Relaxed structures from a DFT study of the (22-47)[1-100] symmetric tilt grain boundary in hcp Ru

They can include metastable forms and reference structures, such as a clean host or a free molecule. Learned potentials proposed many of the starting structures, and made any amorphous part.

The cleaved cell (Ru106, net moment 3.1 μB), relaxed in r2SCAN:
106
Lattice="4.6836 0 0 -2.3418 12.7375 0 0 0 37.6268" pbc="T T F"
Ru 1.926 2.353 6.526
Ru -0.39 8.244 6.952
Ru 2.724 4.787 7.145
Ru 4.323 1.434 7.296
Ru 0.361 10.656 7.601
Ru 1.967 7.255 7.745
Ru 0.366 3.83 7.914
Ru 1.961 0.375 8.137
Ru 2.699 9.684 8.357
Ru -0.365 6.26 8.569
Ru 2.756 2.793 8.842
Ru 1.983 12.124 8.985
Ru 0.407 8.662 9.291
Ru 1.943 5.238 9.492
Ru 0.397 1.795 9.7
Ru -0.407 11.096 9.96
Ru 2.733 7.674 10.166
Ru -0.375 4.236 10.41
Ru 2.741 0.771 10.619
Ru 1.959 10.094 10.853
Ru 0.385 6.662 11.096
Ru 1.953 3.201 11.303
Ru -1.959 12.52 11.518
Ru -0.392 9.092 11.773
Ru 2.741 5.656 11.985
Ru -0.388 2.213 12.2
Ru 0.393 11.51 12.438
Ru 1.951 8.081 12.662
Ru 0.4 4.66 12.888
Ru 1.942 1.217 13.091
Ru 2.73 10.511 13.374
Ru -0.392 7.102 13.596
Ru 2.732 3.659 13.787
Ru 4.309 0.192 14.011
Ru 0.4 9.516 14.252
Ru 1.951 6.081 14.471
Ru 0.395 2.63 14.693
Ru -0.391 11.936 14.951
Ru 2.73 8.493 15.144
Ru -0.417 5.096 15.341
Ru 2.765 1.625 15.496
Ru 1.954 10.892 15.895
Ru 0.38 7.507 16.134
Ru 1.974 4.113 16.295
Ru 0.361 0.594 16.526
Ru -0.46 9.932 16.667
Ru 2.767 6.459 17.063
Ru -0.4 3.061 17.173
Ru 0.392 12.36 17.498
Ru 0.412 5.502 17.742
Ru 2.037 8.871 17.656
Ru 1.938 2.091 17.79
Ru 4.281 1.179 18.931
Ru 2.743 4.56 18.93
Ru -0.473 7.84 18.928
Ru 0.337 10.274 18.937
Ru -2.076 11.387 18.92
Ru 1.942 2.095 20.066
Ru 0.414 5.512 20.124
Ru 2.053 8.876 20.205
Ru 0.403 12.365 20.365
Ru -0.393 3.069 20.68
Ru 2.77 6.463 20.799
Ru -0.456 9.939 21.21
Ru 0.368 0.594 21.336
Ru 1.979 4.117 21.571
Ru 0.388 7.522 21.73
Ru 1.958 10.897 21.968
Ru 2.773 1.645 22.357
Ru -0.412 5.108 22.525
Ru 2.731 8.504 22.719
Ru -0.387 11.953 22.905
Ru 0.404 2.644 23.161
Ru 1.953 6.091 23.383
Ru 0.402 9.528 23.615
Ru 4.312 0.2 23.839
Ru 2.736 3.663 24.084
Ru -0.39 7.096 24.284
Ru 2.737 10.505 24.511
Ru 1.944 1.231 24.768
Ru 0.403 4.659 24.977
Ru 1.958 8.09 25.203
Ru 0.391 11.531 25.405
Ru -0.383 2.221 25.652
Ru 2.737 5.67 25.877
Ru -0.385 9.105 26.108
Ru -1.956 12.517 26.326
Ru 1.954 3.23 26.564
Ru 0.404 6.67 26.782
Ru 1.951 10.105 27.01
Ru 2.739 0.806 27.23
Ru -0.391 4.24 27.467
Ru 2.755 7.664 27.684
Ru -0.393 11.113 27.915
Ru 0.366 1.838 28.161
Ru 1.976 5.261 28.423
Ru 0.376 8.69 28.62
Ru 1.944 12.137 28.822
Ru 2.712 2.804 28.98
Ru -0.359 6.247 29.187
Ru 2.743 9.704 29.5
Ru 1.939 0.374 29.667
Ru 0.403 3.784 29.813
Ru 1.968 7.261 30.032
Ru 0.36 10.738 30.297
Ru -1.897 11.594 31.101
